Relaxed surfaces of TiSe2 (P-3m1)

Miller indices refer to the conventional cell with roughly a = 3.5 Å, c = 6.0 Å. A slab's termination, or an adsorbate's site, needn't be the most stable one. Unless it was free, the lattice is the bulk crystal's, which may come from another functional.

A (0001) slab with Se8 beyond the crystal's formula (12 Se and 2 Ti atoms), relaxed in r2SCAN+rVV10:
14
Lattice="3.5433 0 0 0 6.1372 0 0 0 29.9083" pbc="T T F"
Se 3.495 2.413 8.215
Se 2.912 0.176 8.41
Se 1.867 3.681 9.675
Se 3.382 5.434 10.577
Se 1.77 1.025 13.429
Se 0.004 4.084 13.43
Ti 0 0 14.954
Ti 1.772 3.069 14.954
Se 3.54 2.053 16.478
Se 1.774 5.112 16.48
Se 0.162 0.703 19.331
Se 1.677 2.456 20.233
Se 0.631 5.962 21.498
Se 0.048 3.724 21.693

A (0001) slab with N added as an adsorbate (1 N, 12 Se and 6 Ti atoms), relaxed in RPBE with the first 9 atoms held:
19
Lattice="0 6.1372 0 -5.315 3.0686 0 0 0 23.8733" pbc="T T F"
Se -1.772 1.023 4.977
Se -3.543 4.091 4.977
Se 0 4.091 4.977
Ti 0 0 6.544
Ti -1.772 3.069 6.544
Ti -3.543 6.137 6.544
Se -3.543 2.046 8.111
Se 0 2.046 8.111
Se -1.772 5.114 8.111
Se -1.739 1.004 13.282
Se -3.564 4.102 13.256
Se -0.019 4.104 13.256
Ti -1.821 3.072 14.749
Ti -3.571 6.178 14.749
Ti -5.261 3.038 14.912
Se -3.374 1.948 16.433
Se -0.1 2.18 16.537
Se -1.938 5.133 16.537
N -0.33 0.19 16.778

A (0001) slab with N added as an adsorbate (1 N, 12 Se and 6 Ti atoms), relaxed in RPBE with the first 9 atoms held:
19
Lattice="0 6.1372 0 -5.315 3.0686 0 0 0 23.8733" pbc="T T F"
Se -1.772 1.023 4.977
Se -3.543 4.091 4.977
Se 0 4.091 4.977
Ti 0 0 6.544
Ti -1.772 3.069 6.544
Ti -3.543 6.137 6.544
Se -3.543 2.046 8.111
Se 0 2.046 8.111
Se -1.772 5.114 8.111
Se -1.769 1.021 13.194
Se -3.546 4.09 13.194
Se 0 4.094 13.194
Ti -1.772 3.069 14.707
Ti -3.543 6.137 14.707
Ti 0 0 14.782
Se -3.427 1.979 16.428
Se 0 2.18 16.428
Se -1.888 5.047 16.428
N 0 0 16.698

A (0001) slab with N added as an adsorbate (1 N, 12 Se and 6 Ti atoms), relaxed in RPBE with the first 9 atoms held:
19
Lattice="0 6.1372 0 -5.315 3.0686 0 0 0 23.8733" pbc="T T F"
Se -1.772 1.023 4.977
Se -3.543 4.091 4.977
Se 0 4.091 4.977
Ti 0 0 6.544
Ti -1.772 3.069 6.544
Ti -3.543 6.137 6.544
Se -3.543 2.046 8.111
Se 0 2.046 8.111
Se -1.772 5.114 8.111
Se -1.842 1.082 13.213
Se -3.527 4.001 13.213
Se -0.052 4.061 13.224
Ti -3.623 6.013 14.643
Ti -0.148 6.13 14.643
Ti -1.813 3.045 15.002
Se -5.12 4.977 16.374
Se -1.793 5.352 16.374
Se -3.809 8.03 16.548
N -2.233 2.802 16.819

A (0001) slab with N added as an adsorbate (1 N, 12 Se and 6 Ti atoms), relaxed in RPBE with the first 9 atoms held:
19
Lattice="0 6.1372 0 -5.315 3.0686 0 0 0 23.8733" pbc="T T F"
Se -1.772 1.023 4.977
Se -3.543 4.091 4.977
Se 0 4.091 4.977
Ti 0 0 6.544
Ti -1.772 3.069 6.544
Ti -3.543 6.137 6.544
Se -3.543 2.046 8.111
Se 0 2.046 8.111
Se -1.772 5.114 8.111
Se -1.772 1.023 12.799
Se -3.543 4.091 13.508
Se 0 4.091 13.508
N -1.772 1.023 14.704
Ti -0.081 0.047 15.02
Ti -1.772 2.975 15.02
Ti -3.463 6.184 15.02
Se -3.684 2.127 16.697
Se -1.772 4.951 16.697
Se -5.174 5.196 16.697

A (0001) slab with O added as an adsorbate (1 O, 12 Se and 6 Ti atoms), relaxed in RPBE with the first 9 atoms held:
19
Lattice="0 6.1372 0 -5.315 3.0686 0 0 0 23.8733" pbc="T T F"
Se -1.772 1.023 4.977
Se -3.543 4.091 4.977
Se 0 4.091 4.977
Ti 0 0 6.544
Ti -1.772 3.069 6.544
Ti -3.543 6.137 6.544
Se -3.543 2.046 8.111
Se 0 2.046 8.111
Se -1.772 5.114 8.111
Se -1.336 0.771 13.156
Se -3.256 3.768 13.188
Se -4.891 7.072 13.188
Ti -1.276 2.857 14.564
Ti -3.113 5.814 14.564
Ti -4.904 2.831 15.051
Se -1.629 4.794 16.28
Se -4.966 5.151 16.28
Se -2.717 1.569 16.426
O -4.294 2.479 16.765

A (0001) slab with O added as an adsorbate (1 O, 12 Se and 6 Ti atoms), relaxed in RPBE with the first 9 atoms held:
19
Lattice="0 6.1372 0 -5.315 3.0686 0 0 0 23.8733" pbc="T T F"
Se -1.772 1.023 4.977
Se -3.543 4.091 4.977
Se 0 4.091 4.977
Ti 0 0 6.544
Ti -1.772 3.069 6.544
Ti -3.543 6.137 6.544
Se -3.543 2.046 8.111
Se 0 2.046 8.111
Se -1.772 5.114 8.111
Se -1.695 0.979 13.295
Se -3.62 4.047 13.295
Se 0 4.18 13.295
Ti -1.772 3.069 14.7
Ti -3.543 6.137 14.7
Ti 0 0 15.209
Se -3.144 1.815 16.471
Se 0 2.507 16.471
Se -2.171 4.884 16.471
O 0 0 16.94

A (0001) slab with O added as an adsorbate (1 O, 12 Se and 6 Ti atoms), relaxed in RPBE with the first 9 atoms held:
19
Lattice="0 6.1372 0 -5.315 3.0686 0 0 0 23.8733" pbc="T T F"
Se -1.772 1.023 4.977
Se -3.543 4.091 4.977
Se 0 4.091 4.977
Ti 0 0 6.544
Ti -1.772 3.069 6.544
Ti -3.543 6.137 6.544
Se -3.543 2.046 8.111
Se 0 2.046 8.111
Se -1.772 5.114 8.111
Se -1.772 1.023 13.016
Se -3.543 4.091 13.573
Se 0 4.091 13.573
Ti -0.213 0.123 14.994
Ti -1.772 2.823 14.994
Ti -3.331 6.26 14.994
O -1.772 1.023 15.767
Se -4.052 2.339 16.789
Se -1.772 4.527 16.789
Se -4.807 5.408 16.789

A (0001) slab with CO added as an adsorbate (1 C, 1 O, 12 Se and 6 Ti atoms), relaxed in RPBE with the first 9 atoms held:
20
Lattice="0 6.1372 0 -5.315 3.0686 0 0 0 23.8733" pbc="T T F"
Se -1.772 1.023 4.977
Se -3.543 4.091 4.977
Se 0 4.091 4.977
Ti 0 0 6.544
Ti -1.772 3.069 6.544
Ti -3.543 6.137 6.544
Se -3.543 2.046 8.111
Se 0 2.046 8.111
Se -1.772 5.114 8.111
Se -3.597 4.111 13.268
Se -0.054 4.112 13.268
Se -1.825 7.18 13.268
Ti -1.825 3.089 14.834
Ti -3.597 6.158 14.834
Ti -0.054 6.158 14.835
Se -0.054 2.066 16.4
Se -1.826 5.134 16.4
Se -3.597 8.203 16.4
O -0.713 0.635 20.602
C -0.311 5.757 20.929

A (12-34) slab (24 Se and 12 Ti atoms), relaxed in r2SCAN+rVV10:
36
Lattice="8.6409 0 0 4.359 8.2997 0 0 0 26.0748" pbc="T T F"
Se 4.405 6.147 7.259
Se 8.499 2.332 8.015
Ti 4.704 8.291 8.229
Se 2.708 0.212 8.355
Ti 2.057 2.66 9.116
Se 4.596 2.846 9.129
Se 10.398 5.022 9.405
Ti 4.173 5.283 9.597
Se 6.853 5.432 10.092
Se 12.698 7.742 10.457
Ti 6.668 7.835 10.842
Se 9.114 8.112 11.067
Se 1.827 2.036 11.448
Ti 4.375 2.263 11.677
Se 6.873 2.432 11.94
Se 3.986 4.719 12.208
Ti 6.454 4.9 12.475
Se 9.061 5.089 12.873
Se 6.195 7.32 13.202
Ti 8.803 7.51 13.6
Se 11.27 7.69 13.867
Se 4.025 1.677 14.135
Ti 6.522 1.846 14.398
Se 9.07 2.073 14.627
Se 6.142 4.298 15.008
Ti 8.588 4.574 15.233
Se 2.558 4.667 15.618
Se 8.403 6.977 15.983
Ti 11.083 7.126 16.478
Se 4.859 7.387 16.67
Se 6.301 1.263 16.946
Ti 8.84 1.45 16.959
Se 8.189 3.897 17.72
Ti 10.552 4.118 17.846
Se 2.399 1.778 18.06
Se 10.852 6.262 18.816

A (21-34) slab (24 Se and 12 Ti atoms), relaxed in r2SCAN+rVV10:
36
Lattice="8.6409 0 0 -4.359 8.2997 0 0 0 27.3044" pbc="T T F"
Se 3.161 0.921 7.466
Se 0.42 3.128 8.207
Ti -0.285 7.565 8.941
Se -1.918 5.846 9.197
Ti 1.903 1.707 9.448
Se 1.657 6.291 9.438
Se 0.224 0.084 10.132
Ti 0.082 4.48 10.196
Se 3.807 0.579 10.902
Se 6.791 2.82 10.978
Se 1.756 3.158 11.525
Ti -2.324 7.1 11.496
Se 4.575 5.412 11.97
Ti -0.122 1.465 12.277
Se -0.437 5.778 12.548
Se 2.386 8.07 12.902
Ti 6.452 4.129 13.074
Se 1.683 0.168 13.517
Se 4.624 2.388 13.787
Ti 4.137 6.727 14.23
Se -0.438 2.786 14.403
Se 2.385 5.078 14.757
Ti 6.429 1.091 15.027
Se -2.627 5.443 15.335
Ti 4.272 3.756 15.809
Se 0.192 7.698 15.779
Se 3.798 8.036 16.327
Se 2.5 1.977 16.402
Ti 1.866 6.376 17.109
Se 6.084 2.472 17.172
Ti 4.405 0.849 17.856
Se 0.291 4.565 17.866
Se 3.866 5.01 18.108
Ti 2.233 3.291 18.363
Se 1.529 7.728 19.097
Se 3.146 1.635 19.838

A (02-21) slab (20 Se and 10 Ti atoms), relaxed in r2SCAN+rVV10:
30
Lattice="3.5433 0 0 -1.7717 12.5465 0 0 0 29.3287" pbc="T T F"
Se 0 5.233 6.982
Ti 1.772 6.463 8.113
Se 1.772 11.77 8.532
Se 0 8.304 8.568
Ti 1.772 0.504 9.612
Se 0 2.352 10.025
Se 1.772 5.603 10.378
Ti 0 7.428 10.923
Se 1.772 9.123 11.553
Se 0 12.249 11.894
Ti 0 1.535 12.418
Se 1.772 3.225 13.035
Se 0 6.423 13.292
Ti 1.772 8.141 13.911
Se 0 9.858 14.549
Se 0 0.543 14.779
Ti 1.772 2.26 15.418
Se 0 3.978 16.037
Se 1.772 7.176 16.293
Ti 0 8.866 16.911
Se 1.772 10.699 17.435
Se 1.772 1.279 17.776
Ti 0 2.973 18.406
Se 1.772 4.798 18.951
Se 0 8.05 19.304
Ti 1.772 9.897 19.717
Se 0 2.097 20.761
Se 0 11.178 20.796
Ti 1.772 3.939 21.216
Se 0 5.168 22.346

A (31-41) slab (28 Se and 14 Ti atoms), relaxed in r2SCAN+rVV10:
42
Lattice="7.0395 0 0 0.7972 11.1467 0 0 0 27.2027" pbc="T T F"
Se 4.488 1.936 7.115
Se 2.562 4.883 7.916
Ti 6.091 0.819 8.493
Se 1.892 10.74 8.544
Ti 4.183 3.487 9.032
Se 7.423 7.451 8.982
Se 6.537 2.7 9.878
Ti 2.345 6.333 9.882
Se 5.595 10.518 9.895
Ti 0.874 9.363 10.368
Se 4.711 5.484 10.556
Se 2.983 2.241 10.737
Se 2.982 8.366 11.276
Ti 5.277 1.229 11.644
Se 1.186 5.152 11.629
Se 0.424 0.194 12.236
Ti 3.473 4.205 12.316
Se 6.524 8.169 12.387
Se 5.67 3.2 13.131
Ti 1.626 7.193 13.241
Se 4.746 11.073 13.271
Se 3.888 6.152 13.932
Ti 7.008 10.032 13.962
Se 2.166 2.878 14.072
Se 2.11 9.056 14.816
Ti 4.364 1.873 14.887
Se 7.413 5.885 14.967
Se 6.651 0.926 15.574
Ti 2.559 4.849 15.559
Se 5.652 8.859 15.926
Se 4.854 3.837 16.466
Se 3.126 0.594 16.647
Ti 0.72 7.862 16.834
Se 1.299 3.378 17.325
Se 3.039 6.707 17.308
Ti 6.289 10.892 17.321
Ti 3.654 2.591 18.171
Se 1.211 9.774 18.221
Ti 1.745 5.259 18.709
Se 6.742 6.485 18.659
Se 5.274 1.195 19.286
Se 3.348 4.142 20.088

A (31-40) slab (28 Se and 14 Ti atoms), relaxed in r2SCAN+rVV10:
42
Lattice="6.0827 0 0 0 12.7756 0 0 0 26.8988" pbc="T T F"
Se 5.092 12.264 7.052
Se 5.025 3.007 7.851
Se 1.261 8.448 8.165
Ti 0.075 10.51 8.286
Ti 5.895 0.998 8.858
Se 4.523 6.314 9.001
Se 1.58 11.936 9.454
Ti 5.801 4.382 9.73
Se 4.55 9.87 9.935
Se 1.451 2.485 10.169
Ti 6.063 7.737 10.192
Se 4.509 0.504 10.79
Se 1.444 5.84 10.903
Ti 0.044 11.268 11.471
Se 4.46 3.908 11.67
Se 1.508 9.298 11.862
Ti 0.007 1.98 12.147
Se 4.562 7.383 12.443
Se 1.531 0.022 12.759
Ti 6.048 5.483 13.082
Se 4.567 10.781 13.319
Se 1.516 3.469 13.579
Ti 0.035 8.767 13.817
Se 4.552 1.452 14.139
Se 1.521 6.866 14.456
Ti 6.076 12.27 14.751
Se 4.575 4.952 15.036
Se 1.623 10.342 15.228
Ti 6.039 2.982 15.427
Se 4.639 8.41 15.996
Se 1.574 0.97 16.109
Ti 0.02 6.512 16.707
Se 4.631 11.765 16.73
Se 1.532 4.38 16.964
Ti 0.281 9.867 17.169
Se 4.503 2.314 17.444
Se 1.56 7.936 17.897
Ti 0.188 0.476 18.041
Ti 6.008 3.739 18.613
Se 4.822 5.801 18.734
Se 1.058 11.243 19.048
Se 0.991 1.986 19.847

A (10-11) slab (12 Se and 6 Ti atoms), relaxed in r2SCAN+rVV10:
18
Lattice="3.5433 0 0 1.7717 6.8129 0 0 0 31.5956" pbc="T T F"
Se 3.543 3.891 7.311
Ti 1.772 3.93 8.975
Se 1.772 1.752 10.051
Se 3.543 4.959 10.564
Ti 3.543 2.707 11.705
Se 3.543 0.403 12.82
Se 1.772 3.568 13.288
Ti 1.772 1.27 14.424
Se 3.543 5.816 15.568
Se 3.543 2.183 16.028
Ti 1.772 6.729 17.171
Se 1.772 4.432 18.308
Se 1.772 0.783 18.775
Ti 3.543 5.293 19.89
Se 3.543 3.041 21.032
Se 1.772 6.248 21.545
Ti 1.772 4.07 22.621
Se 3.543 4.108 24.285

A (13-41) slab (28 Se and 14 Ti atoms), relaxed in r2SCAN+rVV10:
42
Lattice="7.0395 0 0 -0.7972 11.1467 0 0 0 26.3594" pbc="T T F"
Se 3.555 8.11 6.975
Se 6.049 0.047 7.811
Se 3.766 3.63 7.756
Ti 3.785 5.99 8.058
Ti 5.187 8.941 8.662
Se 0.397 3.077 8.987
Se 5.919 6.434 9.011
Ti 0.622 0.725 9.533
Se 0.445 9.352 9.72
Ti 2.576 3.48 9.947
Se 2.294 6.095 9.925
Se 2.98 1.069 10.449
Se 3.978 9.028 10.765
Ti 4.515 6.442 11.221
Se 4.858 3.993 11.403
Se 6.511 0.832 11.644
Ti 6.226 9.473 11.887
Se -0.338 6.99 12.286
Se 1.383 3.758 12.378
Ti 1.789 1.335 12.815
Se 1.397 9.944 13.086
Se 3.156 6.654 13.274
Ti 3.562 4.116 13.544
Se 3.968 1.694 13.981
Se 4.891 9.608 14.074
Ti 5.367 7.125 14.472
Se 5.879 4.62 14.715
Se 0.492 1.458 14.957
Ti 0.039 10.156 15.139
Se 0.575 7.57 15.594
Se 2.37 4.383 15.91
Ti 2.774 1.971 16.412
Se 2.26 10.503 16.435
Se 4.108 7.246 16.639
Ti 4.729 4.727 16.827
Se 5.674 10.164 17.348
Se 4.954 2.375 17.373
Ti 6.406 7.657 17.697
Ti 0.768 10.608 18.301
Se 6.341 5.404 18.548
Se 1.585 1.821 18.603
Se 0.998 8.488 19.385

A (10-13) slab (20 Se and 10 Ti atoms), relaxed in r2SCAN+rVV10:
30
Lattice="3.5433 0 0 1.7717 11.0339 0 0 0 33.5914" pbc="T T F"
Se 3.543 1.466 7.672
Se 3.543 9.272 8.997
Ti 1.772 0.664 9.134
Se 1.772 6.744 10.72
Ti 1.772 9.294 10.907
Se 3.543 0.782 11.023
Se 3.543 4.166 12.403
Ti 3.543 6.707 12.555
Se 3.543 9.258 12.71
Se 1.772 1.599 14.113
Ti 1.772 4.145 14.243
Se 1.772 6.69 14.391
Se 1.772 10.075 15.809
Ti 3.543 1.586 15.943
Se 3.543 4.131 16.076
Se 3.543 7.515 17.516
Ti 3.543 10.06 17.648
Se 1.772 1.571 17.782
Se 1.772 4.956 19.201
Ti 1.772 7.501 19.348
Se 1.772 10.047 19.478
Se 3.543 2.388 20.882
Ti 3.543 4.939 21.036
Se 3.543 7.48 21.188
Se 3.543 10.864 22.569
Ti 1.772 2.352 22.685
Se 1.772 4.902 22.872
Ti 1.772 10.982 24.457
Se 3.543 2.374 24.594
Se 3.543 10.18 25.92
